Relaxed crystal structures

Tl2(HF2)F (Immm), relaxed in rev-vdW-DF2:
{"group": "Immm", "cell": {"a": 4.245, "b": 7.571, "c": 14.361}, "sites": [["Tl", "4g", 0, 0.2362, 0], ["Tl", "4i", 0, 0, 0.2842], ["H", "4j", 0.5, 0, 0.1337], ["F", "4j", 0.5, 0, 0.3908], ["F", "8l", 0, 0.3479, 0.3654]]}

TlAlF4 (P4/mmm), relaxed in rev-vdW-DF2:
{"group": "P4/mmm", "cell": {"a": 3.676, "c": 6.358}, "sites": [["Tl", "1d", 0.5, 0.5, 0.5], ["Al", "1a", 0, 0, 0], ["F", "2f", 0, 0.5, 0], ["F", "2g", 0, 0, 0.2813]]}

Tl2SrF4 (I4/mmm), relaxed in rev-vdW-DF2:
{"group": "I4/mmm", "cell": {"a": 4.18, "c": 16.34}, "sites": [["Sr", "2a", 0, 0, 0], ["Tl", "4e", 0, 0, 0.3251], ["F", "8g", 0, 0.5, 0.0873]]}

TlF (P-3m1), relaxed in rev-vdW-DF2:
{"group": "P-3m1", "cell": {"a": 4.333, "c": 6.487}, "sites": [["Tl", "2d", "1/3", "2/3", 0.2479], ["F", "2d", "1/3", "2/3", 0.8657]]}

Tl2MgF4 (I4/mmm), relaxed in rev-vdW-DF2:
{"group": "I4/mmm", "cell": {"a": 4.04, "c": 14.235}, "sites": [["Mg", "2a", 0, 0, 0], ["Tl", "4e", 0, 0, 0.349], ["F", "4c", 0, 0.5, 0], ["F", "4e", 0, 0, 0.1405]]}

KTlF2 (P4/nmm), relaxed in rev-vdW-DF2:
{"group": "P4/nmm", "origin": 2, "cell": {"a": 3.852, "c": 11.086}, "sites": [["Tl", "2c", 0.25, 0.25, 0.3705], ["F", "2c", 0.25, 0.25, 0.1226], ["K", "2c", 0.25, 0.25, 0.8817], ["F", "2c", 0.25, 0.25, 0.6508]]}

TlF (Cmcm), relaxed in rev-vdW-DF2:
{"group": "Cmcm", "cell": {"a": 3.737, "b": 12.987, "c": 3.803}, "sites": [["Tl", "4c", 0, 0.3699, 0.25], ["F", "4c", 0, 0.1795, 0.25]]}
